Relaxed crystal structures

V2S3 (P21/m), relaxed in r2SCAN+rVV10:
{"group": "P2_1/m", "cell": {"a": 5.946, "b": 3.46, "c": 8.457, "beta": 102.87}, "sites": [["V", "2e", 0.1161, 0.25, 0.1428], ["V", "2e", 0.2903, 0.25, 0.5097], ["S", "2e", 0.5186, 0.25, 0.3201], ["S", "2e", 0.7454, 0.25, 0], ["S", "2e", 0.9615, 0.25, 0.6548]]}

VF4 (P21/c), relaxed in r2SCAN+rVV10:
{"group": "P2_1/c", "cell": {"a": 5.417, "b": 4.928, "c": 5.327, "beta": 122.09}, "sites": [["V", "2a", 0, 0, 0], ["F", "4e", 0.3505, 0.1248, 0.2144], ["F", "4e", 0.8947, 0.1886, 0.2457]]}

VOF3 (Imm2), relaxed in r2SCAN+rVV10:
{"group": "Imm2", "cell": {"a": 3.767, "b": 7.764, "c": 4.168}, "sites": [["V", "2a", 0, 0, 0], ["O", "2a", 0, 0, 0.3745], ["F", "2b", 0, 0.5, 0.4187], ["F", "4d", 0, 0.2154, 0.8844]]}

VOF3 (Cmc21), relaxed in r2SCAN+rVV10:
{"group": "Cmc2_1", "cell": {"a": 7.868, "b": 5.531, "c": 5.521}, "sites": [["V", "4a", 0, 0.2224, 0], ["O", "4a", 0, 0.0189, 0.2051], ["F", "4a", 0, 0.4925, 0.1669], ["F", "8b", 0.2114, 0.2446, 0.912]]}

V3F14 (I4/m), relaxed in r2SCAN+rVV10:
{"group": "I4/m", "cell": {"a": 7.189, "c": 9.204}, "sites": [["V", "2a", 0, 0, 0], ["V", "4c", 0, 0.5, 0], ["F", "4e", 0, 0, 0.1867], ["F", "8h", 0.0904, 0.2522, 0], ["F", "16i", 0.1615, 0.5591, 0.1328]]}

V3F14 (P21/c), relaxed in r2SCAN+rVV10:
{"group": "P2_1/c", "cell": {"a": 8.895, "b": 5.403, "c": 9.582, "beta": 93.08}, "sites": [["V", "2a", 0, 0, 0], ["V", "4e", 0.2703, 0.2225, 0.2694], ["F", "4e", 0.1239, 0.2283, 0.1067], ["F", "4e", 0.1349, 0.4666, 0.3521], ["F", "4e", 0.1071, 0.7582, 0.0689], ["F", "4e", 0.3843, 0.2353, 0.4178], ["F", "4e", 0.3746, 0.0137, 0.1833], ["F", "4e", 0.3381, 0.4837, 0.191], ["F", "4e", 0.1444, 0.0108, 0.3314]]}

V2F9 (P21/c), relaxed in r2SCAN+rVV10:
{"group": "P2_1/c", "cell": {"a": 5.319, "b": 4.882, "c": 21.425, "beta": 96.48}, "sites": [["V", "4e", 0.2494, 0.8454, 0.2474], ["V", "4e", 0.2491, 0.7517, 0.4312], ["F", "4e", 0.2575, 0.9553, 0.3259], ["F", "4e", 0.2469, 0.699, 0.1751], ["F", "4e", 0.9363, 1.0274, 0.2277], ["F", "4e", 0.5701, 0.6615, 0.2727], ["F", "4e", 0.2484, 0.6004, 0.5018], ["F", "4e", 0.9589, 0.6555, 0.3913], ["F", "4e", 0.5392, 0.9182, 0.4374], ["F", "4e", 0.3855, 0.4997, 0.388], ["F", "4e", 0.1124, 0.0691, 0.4422]]}

GaV5F24 (P-1), relaxed in r2SCAN+rVV10:
{"group": "P-1", "cell": {"a": 7.285, "b": 11.225, "c": 5.426, "alpha": 104.79, "beta": 113.31, "gamma": 104.07}, "sites": [["Ga", "1a", 0, 0, 0], ["V", "1d", 0.5, 0, 0], ["V", "2i", 0.6669, 0.3369, 0.0068], ["V", "2i", 0.1654, 0.3322, 0.0072], ["F", "2i", 0.1852, 0.0222, 0.3479], ["F", "2i", 0.5935, 0.1132, 0.347], ["F", "2i", 0.8475, 0.353, 0.3482], ["F", "2i", 0.481, 0.2946, 0.65], ["F", "2i", 0.2737, 0.4602, 0.3445], ["F", "2i", 0.0715, 0.2303, 0.6514], ["F", "2i", 0.2371, 0.0118, 0.8852], ["F", "2i", 0.0801, 0.197, 0.1204], ["F", "2i", 0.8902, 0.3499, 0.9004], ["F", "2i", 0.4427, 0.3179, 0.1117], ["F", "2i", 0.7334, 0.5189, 0.1117], ["F", "2i", 0.5895, 0.1391, 0.8983]]}

CrV5F24 (P-1), relaxed in r2SCAN+rVV10:
{"group": "P-1", "cell": {"a": 7.22, "b": 11.126, "c": 5.428, "alpha": 104.66, "beta": 112.96, "gamma": 104.19}, "sites": [["Cr", "1a", 0, 0, 0], ["V", "1d", 0.5, 0, 0], ["V", "2i", 0.6668, 0.3322, -0.0037], ["V", "2i", 0.1672, 0.3315, -0.002], ["F", "2i", 0.188, 0.0294, 0.3502], ["F", "2i", 0.6045, 0.1166, 0.3475], ["F", "2i", 0.8524, 0.3632, 0.3465], ["F", "2i", 0.4796, 0.3064, 0.6512], ["F", "2i", 0.2632, 0.4432, 0.3478], ["F", "2i", 0.0653, 0.2163, 0.651], ["F", "2i", 0.2252, 0.0203, 0.894], ["F", "2i", 0.0619, 0.1851, 0.1052], ["F", "2i", 0.8921, 0.3511, 0.889], ["F", "2i", 0.4416, 0.3136, 0.1074], ["F", "2i", 0.7338, 0.5235, 0.1057], ["F", "2i", 0.5998, 0.1434, 0.8877]]}

CrV5F24 (P-1), relaxed in PBE0:
{"group": "P-1", "cell": {"a": 7.444, "b": 11.647, "c": 5.893, "alpha": 101.83, "beta": 108.81, "gamma": 106.67}, "sites": [["Cr", "1a", 0, 0, 0], ["V", "1d", 0.5, 0, 0], ["V", "2i", 0.666, 0.3327, 0.9966], ["V", "2i", 0.166, 0.3317, 0.9973], ["F", "2i", 0.1397, 0.0282, 0.3156], ["F", "2i", 0.587, 0.0852, 0.314], ["F", "2i", 0.8054, 0.3638, 0.3127], ["F", "2i", 0.5248, 0.3089, 0.6849], ["F", "2i", 0.243, 0.4105, 0.3129], ["F", "2i", 0.0778, 0.2452, 0.6842], ["F", "2i", 0.2396, 0.0166, 0.9357], ["F", "2i", 0.0618, 0.1738, 0.0644], ["F", "2i", 0.9053, 0.3488, 0.9296], ["F", "2i", 0.425, 0.3157, 0.065], ["F", "2i", 0.7316, 0.5135, 0.0646], ["F", "2i", 0.6013, 0.155, 0.93]]}

PtV5F24 (P-1), relaxed in r2SCAN+rVV10:
{"group": "P-1", "cell": {"a": 7.237, "b": 11.128, "c": 5.452, "alpha": 105.28, "beta": 112.67, "gamma": 103.94}, "sites": [["Pt", "1a", 0, 0, 0], ["V", "1d", 0.5, 0, 0], ["V", "2i", 0.6667, 0.3312, 0.9964], ["V", "2i", 0.1679, 0.334, 0.9968], ["F", "2i", 0.218, 0.0274, 0.3729], ["F", "2i", 0.6018, 0.1205, 0.3415], ["F", "2i", 0.8522, 0.364, 0.3455], ["F", "2i", 0.4851, 0.3091, 0.6551], ["F", "2i", 0.2655, 0.4453, 0.3479], ["F", "2i", 0.0635, 0.21, 0.6587], ["F", "2i", 0.2242, 0.0229, 0.8798], ["F", "2i", 0.0654, 0.1936, 0.1271], ["F", "2i", 0.8934, 0.3521, 0.8905], ["F", "2i", 0.4415, 0.3143, 0.1047], ["F", "2i", 0.7359, 0.5247, 0.1116], ["F", "2i", 0.6018, 0.1423, 0.8886]]}

CrV5F24 (P-1), relaxed in r2SCAN+rVV10:
{"group": "P-1", "cell": {"a": 4.89, "b": 5.427, "c": 13.706, "alpha": 100.08, "beta": 90.03, "gamma": 90.01}, "sites": [["Cr", "1a", 0, 0, 0], ["V", "1f", 0.5, 0, 0.5], ["V", "2i", 0.0004, 0.6641, 0.3323], ["V", "2i", 0.4991, 0.6713, 0.8354], ["F", "2i", 0.1255, 0.8702, 0.2606], ["F", "2i", 0.1309, 0.5396, 0.5958], ["F", "2i", 0.1324, 0.205, 0.9279], ["F", "2i", 0.1833, 0.7295, 0.9185], ["F", "2i", 0.1884, 0.0639, 0.5859], ["F", "2i", 0.1883, 0.3936, 0.251], ["F", "2i", 0.3092, 0.0545, 0.0819], ["F", "2i", 0.312, 0.7283, 0.4181], ["F", "2i", 0.3127, 0.4018, 0.7539], ["F", "2i", 0.3654, 0.5299, 0.093], ["F", "2i", 0.3705, 0.2048, 0.4283], ["F", "2i", 0.3802, 0.8791, 0.7632]]}

CrV5F24 (P2), relaxed in r2SCAN+rVV10:
{"group": "P2", "cell": {"a": 4.745, "b": 16.439, "c": 4.506, "beta": 89.45}, "sites": [["V", "1a", 0, 0, 0], ["Cr", "1d", 0.5, 0.0895, 0.5], ["V", "1c", 0.5, 0.2559, 0], ["V", "1d", 0.5, 0.4245, 0.5], ["V", "1c", 0.5, 0.593, 0], ["V", "1d", 0.5, 0.7666, 0.5], ["F", "2e", 0.8301, 0.9329, 0.234], ["F", "2e", 0.3187, 0.0088, 0.2563], ["F", "2e", 0.8225, 0.0858, 0.2394], ["F", "2e", 0.3437, 0.1718, 0.2568], ["F", "2e", 0.8016, 0.2531, 0.2116], ["F", "2e", 0.3475, 0.3391, 0.2508], ["F", "2e", 0.8028, 0.4217, 0.2842], ["F", "2e", 0.3474, 0.5076, 0.2522], ["F", "2e", 0.8036, 0.5889, 0.2073], ["F", "2e", 0.3522, 0.6752, 0.2583], ["F", "2e", 0.7989, 0.7508, 0.2854], ["F", "2e", 0.3437, 0.8334, 0.2663]]}
